Relaxed point defects in Mn7GaN2 (P4/mmm)

Each is one defect in a periodic cell, named by the atoms that it adds and removes. Nearby atoms may have rearranged, and its site needn't be the most stable one. Unless it was free, the lattice is the bulk crystal's, which may come from another functional.

Fe in place of one Mn atom (FeGa8Mn55N16, net moment 86.6 μB), relaxed in r2SCAN:
80
Lattice="0 -7.9995 7.7879 -7.9995 0 7.7879 -15.9989 -15.9989 15.5757" pbc="T T T"
N -4 -4.001 5.823
Mn -1.998 -4 5.796
Mn -3.999 -1.999 5.795
Mn -7.998 -8 7.789
Mn -3.995 -7.999 7.789
Mn -5.997 -5.998 7.789
Mn -2.02 -5.998 7.789
Mn -7.998 -3.996 7.789
Mn -5.996 -2.021 7.789
Mn -7.994 -9.996 9.783
Mn -3.999 -9.996 9.783
Mn -9.995 -7.995 9.783
N -7.993 -7.995 9.755
Mn -5.996 -7.996 9.788
N -4 -7.995 9.755
Mn -7.994 -5.998 9.788
Mn -9.995 -4 9.783
N -7.993 -4.001 9.755
Mn -12.005 -12.007 11.689
Ga -9.996 -9.998 11.683
Ga -5.997 -9.998 11.683
Mn -7.987 -7.988 11.689
Ga -9.996 -5.998 11.683
Ga -5.997 -5.998 11.672
Mn -12.036 -13.997 13.636
Mn -13.996 -12.037 13.635
N -11.989 -11.99 13.614
Mn -9.995 -12 13.583
N -7.993 -12.001 13.611
Mn -5.997 -11.999 13.578
Mn -11.998 -9.996 13.583
Mn -7.994 -9.999 13.583
N -11.999 -7.995 13.611
Mn -9.997 -7.996 13.583
N -8.004 -8.005 13.614
Mn -11.998 -5.998 13.578
Mn -15.969 -15.971 15.577
Mn -12.023 -15.971 15.577
Fe -13.996 -13.997 15.577
Mn -9.973 -13.997 15.577
Mn -15.969 -12.023 15.577
Mn -12.023 -12.024 15.577
Mn -13.996 -9.974 15.577
Mn -9.996 -9.997 15.577
N -16.003 -16.004 17.54
Mn -13.996 -15.958 17.518
N -11.989 -16.005 17.54
Mn -15.956 -13.997 17.517
Mn -12.036 -13.997 17.518
N -16.003 -11.99 17.54
Mn -13.996 -12.036 17.518
N -11.989 -11.99 17.54
Mn -15.994 -17.998 17.571
Mn -11.998 -17.998 17.571
Mn -17.997 -15.995 17.571
Mn -17.997 -12 17.57
Mn -15.986 -20.006 19.477
Ga -17.995 -17.997 19.471
Ga -13.996 -17.997 19.471
Mn -20.005 -15.987 19.477
Mn -15.986 -15.988 19.465
Mn -12.005 -15.987 19.465
Ga -17.996 -13.997 19.471
Ga -13.996 -13.998 19.482
Mn -15.986 -12.007 19.465
Mn -12.005 -12.007 19.465
Mn -15.956 -21.997 21.425
N -16.003 -19.99 21.402
Mn -15.994 -17.996 21.371
Mn -21.995 -15.958 21.424
N -19.988 -16.005 21.402
Mn -17.994 -15.995 21.371
N -15.993 -15.994 21.399
Mn -13.996 -15.995 21.366
Mn -15.994 -13.997 21.366
Mn -19.994 -19.996 23.365
Mn -17.996 -17.997 23.365
N -19.999 -20 25.33
Mn -19.998 -21.997 25.363
Mn -21.996 -19.999 25.363
